Relaxed surfaces of GdCo2Ni2B (Cmmm)

Miller indices refer to the conventional cell with roughly a = 5.0 Å, b = 8.7 Å, c = 6.8 Å. A slab's termination, or an adsorbate's site, needn't be the most stable one. Unless it was free, the lattice is the bulk crystal's, which may come from another functional.

A (110) slab (6 B, 12 Co, 6 Gd and 12 Ni atoms, net moment 27 μB), relaxed in r2SCAN with the first 12 atoms held:
36
Lattice="5.0056 0 0 0 6.8406 0 0 0 27.018" pbc="T T F"
Gd 2.451 0 12.055
Ni 4.954 1.432 12.055
Gd 2.451 3.42 12.055
Ni 4.954 5.408 12.055
B 4.938 0 13.51
Co 0.099 3.42 13.608
Co 1.173 1.391 14.237
Ni 3.676 1.432 14.237
Co 1.173 5.45 14.237
Ni 3.676 5.408 14.237
Co 2.248 3.42 14.866
B 2.415 0 14.963
Gd 4.977 0 7.628
Ni 2.488 1.528 7.76
Gd 0.134 3.42 7.82
Ni 2.488 5.313 7.76
B 2.491 0 8.991
Co 2.678 3.42 9.294
Co 3.756 1.392 9.834
Co 3.756 5.449 9.834
Ni 1.231 1.403 9.862
Ni 1.231 5.437 9.862
Co 4.847 3.42 10.519
B 4.975 0 10.589
Gd 4.934 0 16.399
Ni 2.443 1.475 16.404
Ni 2.443 5.365 16.404
Gd 4.83 3.42 16.49
B 2.472 0 17.83
Co 2.39 3.42 18.283
Ni 1.174 1.315 18.586
Co 3.673 1.393 18.582
Co 3.673 5.448 18.582
Ni 1.174 5.525 18.586
Co 5.002 3.42 19.141
B 4.9 0 19.161

A (001) slab (4 B, 8 Co, 4 Gd and 8 Ni atoms, net moment 18.6 μB), relaxed in r2SCAN with the first 9 atoms held:
24
Lattice="5.0056 0 0 2.4508 4.3646 0 0 0 27.073" pbc="T T F"
Gd 0 0 12.542
Co 2.654 1.554 12.542
Co 4.802 2.811 12.542
Ni 2.503 0 14.531
Ni 1.225 2.182 14.531
Co 3.728 2.182 14.572
Gd 0 0 15.963
B 2.487 1.456 15.963
B 4.969 2.909 15.963
Ni 2.503 0 7.758
Ni 1.225 2.182 7.758
Co 3.728 2.182 7.821
Gd 0 0 8.991
B 2.475 1.449 9.125
B 4.981 2.916 9.125
Ni 2.503 0 10.592
Ni 1.225 2.182 10.592
Co 3.728 2.182 10.556
Co 3.728 2.182 17.328
Ni 2.503 0 17.416
Ni 1.225 2.182 17.416
Co 2.699 1.58 19.318
Co 4.757 2.785 19.318
Gd 0 0 19.517

A (111) slab (12 B, 24 Co, 12 Gd and 24 Ni atoms, net moment 52.1 μB), relaxed in r2SCAN:
72
Lattice="8.4764 0 0 2.8946 9.5836 0 0 0 26.4183" pbc="T T F"
Gd 8.31 0.136 7.731
Co 5.687 6.324 8.394
Co 4.141 1.425 8.62
Ni 1.855 2.002 8.565
Ni 3.452 7.057 8.618
Co 6.563 1.951 8.829
Ni 7.388 4.337 8.831
Co 8.135 6.721 8.847
B 8.42 2.65 8.877
B 9.97 7.525 8.87
Ni 8.745 9.119 8.856
Gd 4.143 4.122 9.15
Gd 5.578 8.783 9.687
B 7.008 0.544 10.139
Ni 9.583 3.675 10.168
B 8.442 5.306 10.176
Co 1.834 6.037 10.16
Co 0.433 1.231 10.319
Ni 2.582 8.465 10.346
Ni 6.518 5.939 10.577
Ni 5.129 1.094 10.686
Co 2.777 1.854 10.724
Co 4.068 6.441 10.87
Gd 6.931 3.174 11.315
Gd 8.44 7.935 11.394
Co 2.917 4.492 11.66
Ni 7.351 0.448 12.121
Ni 8.901 5.169 12.143
Co 4.101 9.387 12.14
Co 3.566 0.259 12.427
Ni 5.788 7.42 12.434
Ni 4.335 2.654 12.473
Co 5.094 5.026 12.477
B 6.961 5.753 12.562
B 5.466 0.966 12.663
Gd 1.293 2.429 13.124
Gd 2.658 6.945 13.294
B 6.961 8.408 13.755
B 5.465 3.62 13.857
Co 7.333 4.347 13.941
Ni 8.092 6.719 13.945
Ni 6.639 1.954 13.985
Co 8.86 9.114 13.991
Ni 3.525 4.204 14.275
Ni 5.076 8.925 14.297
Co 11.22 9.57 14.278
Co 9.51 4.881 14.758
Gd 3.987 1.438 15.024
Gd 5.496 6.199 15.104
Co 8.359 2.933 15.548
Co 9.65 7.519 15.694
Ni 7.297 8.279 15.733
Ni 5.908 3.435 15.842
Ni 1.368 0.908 16.072
Co 3.518 8.142 16.099
B 3.984 4.068 16.242
Co 2.117 3.336 16.259
Ni 2.844 5.698 16.25
B 5.419 8.829 16.28
Gd 6.849 0.591 16.732
Gd 8.284 5.252 17.268
B 2.457 1.849 17.548
B 4.007 6.724 17.541
Ni 3.682 0.254 17.562
Co 4.292 2.652 17.571
Ni 5.039 5.037 17.588
Co 5.864 7.423 17.59
Ni 8.974 2.317 17.8
Co 8.285 7.948 17.798
Ni 10.571 7.371 17.854
Co 6.739 3.049 18.024
Gd 4.117 9.238 18.687

A (010) slab (6 B, 12 Co, 6 Gd and 12 Ni atoms, net moment 25.3 μB), relaxed in r2SCAN with the first 12 atoms held:
36
Lattice="5.0573 0 0 0 6.8406 0 0 0 27.0953" pbc="T T F"
Co 2.529 3.42 12.01
B 2.529 0 12.204
Ni 1.264 1.432 12.925
Ni 3.793 1.432 12.925
Ni 1.264 5.408 12.925
Ni 3.793 5.408 12.925
B 0 0 13.647
Co 0 3.42 13.841
Gd 2.529 0 15.085
Co 0 1.391 15.085
Gd 2.529 3.42 15.085
Co 0 5.45 15.085
B 0 0 7.973
Co 0 3.42 8.131
Ni 1.249 1.327 8.564
Ni 3.808 1.327 8.564
Ni 1.249 5.513 8.564
Ni 3.808 5.513 8.564
Co 2.529 3.42 9.084
B 2.529 0 9.299
Co 2.529 1.459 10.736
Co 2.529 5.382 10.736
Gd 0 0 10.774
Gd 0 3.42 10.814
Co 0 3.42 16.321
B 0 0 16.555
Ni 1.258 1.406 17.265
Ni 3.799 1.406 17.265
Ni 1.258 5.434 17.265
Ni 3.799 5.434 17.265
B 2.529 0 18.139
Co 2.529 3.42 18.088
Gd 0 3.42 19.171
Co 2.529 1.537 19.391
Co 2.529 5.304 19.391
Gd 0 0 19.468

A (021) slab (12 B, 24 Co, 12 Gd and 24 Ni atoms, net moment 50.5 μB), relaxed in r2SCAN with the first 26 atoms held:
72
Lattice="5.0573 0 0 0 16.1809 0 0 0 26.3377" pbc="T T F"
Gd 2.529 2.307 11.343
Gd 0 10.397 11.343
Co 0 1.131 12.085
Co 2.529 6.841 12.117
Co 2.529 9.221 12.085
Co 0 14.931 12.117
Ni 1.264 4.671 12.404
Ni 3.793 4.671 12.404
Ni 1.264 12.761 12.404
Ni 3.793 12.761 12.404
B 0 3.075 12.559
B 2.529 11.165 12.559
Gd 0 7.505 13.169
Gd 2.529 15.596 13.169
B 2.529 3.845 13.779
B 0 11.936 13.779
Ni 1.264 2.249 13.934
Ni 3.793 2.249 13.934
Ni 1.264 10.34 13.934
Ni 3.793 10.34 13.934
Co 0 0.079 14.221
Co 2.529 8.17 14.221
Co 2.529 5.789 14.252
Co 0 13.88 14.252
Gd 0 4.613 14.995
Gd 2.529 12.704 14.995
Gd 0 0.167 7.683
Co 0 6.86 8.52
Co 2.529 12.576 8.502
Co 0 4.499 8.561
Co 2.529 14.897 8.557
B 2.529 0.731 8.713
Ni 1.276 2.313 8.81
Ni 3.782 2.313 8.81
Ni 1.292 10.345 8.823
Ni 3.765 10.345 8.823
B 0 8.903 8.955
Gd 2.529 5.293 9.551
Gd 0 13.282 9.562
B 0 1.524 10.124
B 2.529 9.591 10.124
Ni 1.29 8.028 10.206
Ni 3.767 8.028 10.206
Ni 1.253 16.119 10.22
Ni 3.804 16.119 10.22
Co 0 3.488 10.606
Co 0 5.877 10.61
Co 2.529 11.588 10.579
Co 2.529 13.982 10.644
Co 2.529 1.029 15.694
Co 0 9.134 15.727
Co 0 11.523 15.731
Co 2.529 3.423 15.759
Ni 1.29 6.983 16.132
Ni 3.767 6.983 16.132
Ni 1.253 15.073 16.117
Ni 3.804 15.073 16.117
B 2.529 5.419 16.214
B 0 13.486 16.214
Gd 0 1.728 16.776
Gd 2.529 9.718 16.787
B 0 6.108 17.383
Ni 1.292 4.666 17.515
Ni 3.765 4.666 17.515
Ni 1.276 12.698 17.527
Ni 3.782 12.698 17.527
B 2.529 14.28 17.625
Co 2.529 0.113 17.781
Co 2.529 2.435 17.836
Co 0 8.151 17.818
Co 0 10.512 17.776
Gd 0 14.843 18.655

A (221) slab (10 B, 20 Co, 10 Gd and 20 Ni atoms, net moment 44.7 μB), relaxed in r2SCAN with the first 24 atoms held:
60
Lattice="5.0056 0 0 -2.4508 14.3605 0 0 0 25.4279" pbc="T T F"
Gd 2.555 1.327 10.809
Co -0.099 5.057 11.249
Ni 1.329 7.142 11.244
Co -1.173 7.182 11.231
Ni -2.399 14.323 11.244
B 2.591 8.728 11.501
Gd 0.104 12.429 11.848
B 0.068 1.769 12.195
Co 2.758 5.439 12.447
Co 3.832 3.315 12.465
Ni 1.329 3.354 12.452
Ni 2.607 10.534 12.452
Gd 0.104 9.17 12.888
Ni 1.329 0.625 13.323
Co 3.832 0.665 13.31
Ni 2.607 7.806 13.323
Co 2.455 12.901 13.328
B 2.591 2.211 13.58
Gd 0.104 5.912 13.927
B 2.623 9.612 14.275
Ni 2.607 4.017 14.531
Ni -1.121 11.198 14.531
Co 1.381 11.158 14.544
Co 0.307 13.283 14.526
Gd 2.763 11.368 7.861
B 2.55 0.487 8.148
Co 1.248 1.892 8.351
Ni 3.823 1.922 8.385
Ni 0.116 9.364 8.376
Co 0.023 4.188 8.547
Gd 2.629 7.842 8.698
Co -1.112 13.663 9.128
Ni 1.362 13.702 9.077
Ni 0.099 6.402 9.243
Co 0.179 11.63 9.254
B 0.055 0.843 9.443
Gd 2.478 4.529 9.762
B 0.079 8.262 10.009
Ni 0.083 2.696 10.389
Ni 1.372 9.849 10.37
Co -1.167 9.876 10.357
Co 2.629 11.97 10.392
Gd 0.096 2.65 14.95
Ni 2.577 1.261 15.386
Ni -1.137 8.466 15.352
Co 1.336 8.451 15.379
Co 2.572 6.412 15.529
B 0.113 10.097 15.724
Gd -2.284 13.77 16.022
B 2.634 3.111 16.322
Ni 0.11 11.927 16.545
Co 1.369 4.645 16.622
Ni 3.903 4.618 16.611
Co 0.093 6.731 16.579
Gd 2.581 10.372 17.051
Ni 0.091 9.076 17.335
Co 0.159 14.148 17.252
Ni 3.868 2.043 17.388
Co 1.424 2.053 17.402
B 0.138 3.478 17.6

A (011) slab (8 B, 16 Co, 8 Gd and 16 Ni atoms, net moment 36.6 μB), relaxed in r2SCAN with the first 20 atoms held:
48
Lattice="5.0573 0 0 0 11.0201 0 0 0 25.6056" pbc="T T F"
Co 0 7.062 10.689
Ni 1.264 10.965 11.244
Ni 3.793 10.965 11.244
Gd 0 2.528 11.462
Gd 2.529 8.038 11.462
Ni 1.264 5.11 11.68
Ni 3.793 5.11 11.68
Co 0 9.013 12.235
B 2.529 3.655 12.355
Co 2.529 1.664 12.553
Co 0 6.778 13.053
B 0 4.787 13.251
Co 2.529 10.449 13.371
Ni 1.264 3.332 13.926
Ni 3.793 3.332 13.926
Gd 0 0.405 14.144
Gd 2.529 5.915 14.144
Ni 1.264 8.497 14.362
Ni 3.793 8.497 14.362
Co 2.529 1.38 14.916
Co 0 10.823 7.851
B 0 8.916 7.966
Co 2.529 3.694 8.171
Gd 2.529 10.185 8.52
Ni 1.287 7.563 8.689
Ni 3.77 7.563 8.689
Gd 0 4.86 8.821
Ni 1.262 1.716 9.015
Ni 3.795 1.716 9.015
Co 2.529 5.64 9.549
B 0 0.282 9.68
Co 0 9.283 9.917
Co 2.529 3.374 10.399
B 2.529 1.363 10.541
B 0 7.079 15.065
Co 0 5.068 15.206
Co 2.529 10.18 15.688
B 2.529 8.16 15.926
Co 0 2.802 16.057
Ni 1.266 6.726 16.59
Ni 3.791 6.726 16.59
Gd 2.529 3.582 16.785
Ni 1.241 0.88 16.917
Ni 3.816 0.88 16.917
Gd 0 9.278 17.085
Co 0 4.748 17.435
B 2.529 10.546 17.64
Co 2.529 8.64 17.755

A (100) slab (10 B, 20 Co, 10 Gd and 20 Ni atoms, net moment 44.1 μB), relaxed in r2SCAN with the first 16 atoms held:
60
Lattice="6.8406 0 0 0 8.6399 0 0 0 28.0233" pbc="T T F"
Ni 1.432 2.16 12.747
Ni 5.408 2.16 12.747
Ni 1.432 6.48 12.747
Ni 5.408 6.48 12.747
Co 1.391 0 14.012
Co 5.45 0 14.012
Co 3.42 1.245 14.012
B 0 1.438 14.012
Gd 0 4.32 14.012
Gd 3.42 4.32 14.012
B 0 7.202 14.012
Co 3.42 7.395 14.012
Ni 1.432 2.16 15.276
Ni 5.408 2.16 15.276
Ni 1.432 6.48 15.276
Ni 5.408 6.48 15.276
Ni 1.569 6.425 7.873
Ni 5.272 6.425 7.873
B 0 7.1 8.828
Gd 0 4.291 8.936
Co 3.42 7.475 9.002
Co 1.311 8.622 8.953
Co 5.529 8.622 8.953
Co 3.42 1.219 9.124
B 0 1.378 9.083
Gd 3.42 4.443 9.193
Ni 1.425 2.164 10.18
Ni 5.415 2.164 10.18
Ni 1.418 6.485 10.239
Ni 5.422 6.485 10.239
Gd 0 0.002 11.507
B 0 2.9 11.465
Co 3.42 2.952 11.532
Co 1.426 4.317 11.457
Co 5.414 4.317 11.457
B 0 5.74 11.477
Gd 3.42 8.625 11.506
Co 3.42 5.702 11.608
Co 3.42 5.702 16.416
Gd 0 0.002 16.516
Co 3.42 2.952 16.492
B 0 5.74 16.546
Gd 3.42 8.625 16.518
B 0 2.9 16.558
Co 1.426 4.317 16.566
Co 5.414 4.317 16.566
Ni 1.425 2.164 17.843
Ni 5.415 2.164 17.843
Ni 1.418 6.485 17.784
Ni 5.422 6.485 17.784
Gd 3.42 4.443 18.831
Co 3.42 1.219 18.899
B 0 1.378 18.941
Co 3.42 7.475 19.021
Gd 0 4.291 19.087
Co 1.311 8.622 19.071
Co 5.529 8.622 19.071
B 0 7.1 19.195
Ni 1.569 6.425 20.151
Ni 5.272 6.425 20.151

A (110) slab (12 B, 24 Co, 12 Gd and 24 Ni atoms, net moment 51.7 μB), relaxed in r2SCAN:
72
Lattice="5.0056 0 0 0 13.6811 0 0 0 28.4738" pbc="T T F"
Ni 4.928 1.589 7.818
Ni 4.972 5.189 7.85
Gd 2.384 13.531 7.831
Gd 2.51 3.551 7.885
B 4.92 0.042 9.049
B 4.931 6.778 9.037
Co 4.815 10.215 9.345
Co 0.069 3.432 9.415
Co 1.197 1.402 9.841
Co 1.208 5.479 9.826
Ni 3.694 8.107 9.791
Co 1.173 8.186 9.772
Co 1.114 12.276 9.844
Ni 3.643 1.423 9.872
Ni 3.649 5.481 9.851
Ni 3.693 12.33 9.852
Co 2.451 10.247 10.27
Co 2.252 3.431 10.585
B 2.407 6.841 10.619
B 2.379 13.673 10.601
Gd 4.908 0.014 12.025
Gd 4.903 6.864 12.017
Ni 2.4 8.322 12.007
Gd 0.05 10.27 12.018
Ni 2.397 12.235 12.042
Ni 2.386 1.439 12.07
Gd 4.878 3.432 12.15
Ni 2.382 5.408 12.06
B 2.38 -0.001 13.497
B 2.375 6.865 13.472
Co 2.524 3.428 13.646
Co 2.634 10.274 13.554
Ni 1.112 5.433 14.235
Co 3.604 5.47 14.242
Co 3.628 8.228 14.222
Ni 1.131 8.274 14.222
Ni 1.131 12.274 14.239
Co 3.645 12.31 14.232
Ni 1.112 1.433 14.252
Co 3.621 1.387 14.251
Co 4.725 10.268 14.828
Co 4.615 3.433 14.92
B 4.874 0.024 15.002
B 4.868 6.839 14.977
Gd 2.37 10.272 16.324
Ni 4.851 5.394 16.432
Gd 2.341 6.855 16.449
Ni 4.863 8.279 16.404
Ni 4.867 12.249 16.414
Gd 2.345 0.024 16.457
Ni 4.848 1.482 16.466
Gd 2.193 3.429 16.456
B 4.841 0 17.854
B 4.87 6.832 17.872
Co 4.996 10.272 17.889
Co 4.797 3.406 18.203
Co 1.129 5.435 18.63
Ni 3.555 5.489 18.621
Co 1.046 8.242 18.633
Ni 3.605 8.263 18.602
Co 1.035 12.319 18.648
Ni 3.599 12.322 18.623
Co 1.07 1.345 18.702
Ni 3.555 1.266 18.682
Co 2.434 3.375 19.129
Co 2.174 10.273 19.059
B 2.328 6.883 19.425
B 2.318 13.618 19.437
Gd 4.864 6.691 20.643
Gd 4.739 10.391 20.589
Ni 2.276 12.029 20.624
Ni 2.32 8.429 20.656
